Relaxed surfaces of Cu2GaTe3 (Imm2)

Miller indices refer to the conventional cell with roughly a = 4.2 Å, b = 12.7 Å, c = 6.0 Å. A slab's termination, or an adsorbate's site, needn't be the most stable one. Unless it was free, the lattice is the bulk crystal's, which may come from another functional.

A (011) slab (6 Cu, 3 Ga and 9 Te atoms), relaxed in r2SCAN with the first 8 atoms held:
18
Lattice="4.1848 0 0 2.0924 7.0103 0 0 0 30.0911" pbc="T T F"
Cu 4.185 6.356 12.148
Te 2.092 1.885 12.537
Ga 4.185 2.589 14.032
Te 4.185 5.187 14.408
Cu 2.092 5.749 15.738
Te 4.185 1.226 16.275
Cu 2.092 1.893 17.555
Te 2.092 4.433 17.943
Te 4.185 6.276 7.244
Ga 4.185 0.098 8.571
Te 4.185 2.717 9.011
Cu 2.092 3.221 10.336
Te 2.092 5.721 10.88
Ga 4.185 4.981 19.496
Te 2.092 0.624 19.775
Cu 4.185 1.595 20.767
Cu 2.092 2.661 21.438
Te 4.185 3.947 21.942

A (112) slab (10 Cu, 5 Ga and 15 Te atoms), relaxed in r2SCAN with the first 10 atoms held:
30
Lattice="7.3159 0 0 -2.4807 9.077 0 0 0 25.51" pbc="T T F"
Te 2.464 1.529 11.215
Cu -1.255 8.386 11.162
Te 3.628 8.738 11.907
Ga 2.354 6.399 12.034
Cu 6.044 4.499 12.748
Te -0.135 6.772 12.778
Cu 2.422 2.53 13.551
Te 3.661 4.75 13.603
Te -0.011 2.882 14.295
Ga 6.032 0.543 14.422
Te 1.26 2.309 7.135
Te 4.646 0.56 7.709
Ga 7.171 0.321 7.896
Cu 1.198 7.562 8.598
Te -1.287 7.362 8.769
Cu 4.798 5.305 9.36
Te 2.326 5.532 9.524
Ga 1.132 3.127 9.59
Cu 4.802 1.147 10.203
Te 5.974 3.436 10.457
Te 3.528 0.886 15.115
Cu -0.158 7.663 15.169
Cu 3.479 5.555 16.041
Te 4.712 7.856 15.969
Cu 1.607 0.345 16.849
Ga -0.107 3.787 16.808
Te 1.107 6.101 16.786
Cu 3.207 2.209 17.239
Te 4.748 4.108 17.68
Te 1.06 2.111 18.502

A (130) slab (20 Cu, 10 Ga and 30 Te atoms), relaxed in r2SCAN:
60
Lattice="5.9768 0 0 0 17.8455 0 0 0 29.1305" pbc="T T F"
Te 1.627 1.811 8.061
Te 4.695 4.684 8.487
Te 4.028 9.801 8.5
Te 1.245 12.923 8.524
Te 4.615 16.427 8.52
Te 1.813 7.89 8.625
Cu 3.616 2.566 9.316
Ga 0.376 0.164 9.555
Cu 5.601 11.433 9.8
Cu 2.9 0.1 9.863
Cu 0.03 2.873 9.915
Cu 3.036 11.685 9.976
Ga 0.028 14.684 9.999
Ga 3.139 6.075 10.054
Cu 5.899 8.918 10.09
Te 1.416 4.524 11.449
Te 4.453 1.467 11.547
Te 1.52 16.38 11.496
Te 1.434 10.353 11.628
Te 4.324 13.301 11.567
Te 4.555 7.516 11.737
Cu 5.967 17.787 13.02
Ga 3.012 3.163 13.057
Cu 0.061 5.969 13.07
Cu 2.994 8.955 13.118
Cu 2.981 14.873 13.088
Ga 0.027 11.944 13.179
Te 1.375 1.568 14.445
Te 1.541 7.423 14.528
Te 4.473 16.349 14.501
Te 4.53 4.625 14.603
Te 1.485 13.545 14.63
Te 4.363 10.48 14.685
Ga 3.016 0.104 15.951
Cu 0.006 3.093 16.013
Cu 5.969 15.021 16.042
Cu 3.049 6.079 16.06
Ga 0.024 8.886 16.073
Cu 2.979 12.107 16.11
Te 1.566 4.533 17.394
Te 4.422 1.695 17.502
Te 1.464 10.581 17.583
Te 4.508 13.514 17.634
Te 1.335 16.593 17.564
Te 4.404 7.524 17.681
Cu 2.91 3.13 19.04
Ga 0.15 5.973 19.077
Ga 3.017 15.21 19.131
Cu 0.048 0.363 19.154
Cu 3.019 9.175 19.216
Cu 2.613 0.615 19.331
Cu 5.888 11.948 19.267
Ga 3.364 11.885 19.576
Cu 0.628 9.482 19.815
Te 4.801 4.159 20.505
Te 1.04 2.248 20.631
Te 1.706 7.365 20.643
Te 1.626 13.467 20.61
Te 4.234 16.971 20.607
Te 4.615 10.238 21.07

A (100) slab (10 Cu, 5 Ga and 15 Te atoms), relaxed in r2SCAN:
30
Lattice="5.9768 0 0 0 12.6828 0 0 0 22.6295" pbc="T T F"
Te 1.539 2.129 6.861
Te 1.539 10.554 6.861
Te 1.402 6.341 7.08
Ga 0.408 0 7.633
Cu 0.394 4.165 7.722
Cu 0.394 8.518 7.722
Cu 2.811 2.128 9.092
Cu 2.811 10.554 9.092
Te 4.318 0 9.228
Ga 2.951 6.341 9.16
Te 4.413 4.126 9.267
Te 4.413 8.557 9.267
Ga 5.97 0 11.315
Te 1.491 2.163 11.315
Cu 5.905 4.196 11.315
Te 1.353 6.341 11.315
Cu 5.905 8.487 11.315
Te 1.491 10.52 11.315
Te 4.318 0 13.402
Te 4.413 4.126 13.363
Te 4.413 8.557 13.363
Cu 2.811 2.128 13.537
Ga 2.951 6.341 13.47
Cu 2.811 10.554 13.537
Cu 0.394 4.165 14.908
Cu 0.394 8.518 14.908
Ga 0.408 0 14.996
Te 1.402 6.341 15.55
Te 1.539 2.129 15.768
Te 1.539 10.554 15.768

A (051) slab (10 Cu, 5 Ga and 15 Te atoms), relaxed in r2SCAN with the first 12 atoms held:
30
Lattice="4.1848 0 0 2.0924 16.232 0 0 0 25.806" pbc="T T F"
Ga 4.185 5.592 10.915
Te 4.185 0.567 11.161
Cu 2.092 1.917 11.671
Te 4.185 13.281 11.8
Cu 2.092 14.586 12.417
Te 2.092 9.572 12.604
Ga 4.185 11.093 13.25
Te 4.185 6.069 13.496
Cu 2.092 7.419 14.006
Te 2.092 2.551 14.135
Cu 4.185 3.856 14.752
Te 2.092 15.074 14.939
Te 4.185 2.008 7.008
Te 4.185 14.673 7.882
Cu 2.092 2.889 8.071
Ga 2.092 16.153 8.587
Te 2.092 11.239 9.068
Te 4.185 7.68 9.369
Cu 4.185 12.576 9.366
Cu 2.092 8.949 10.104
Te 2.092 4.071 10.287
Ga 2.092 0.345 15.678
Cu 4.185 8.67 15.729
Cu 2.092 12.669 15.695
Te 4.185 11.271 15.859
Ga 2.092 4.988 16.197
Te 2.092 7.61 16.635
Te 4.185 4.16 17.624
Cu 4.185 1.709 17.975
Te 2.092 0.369 18.26
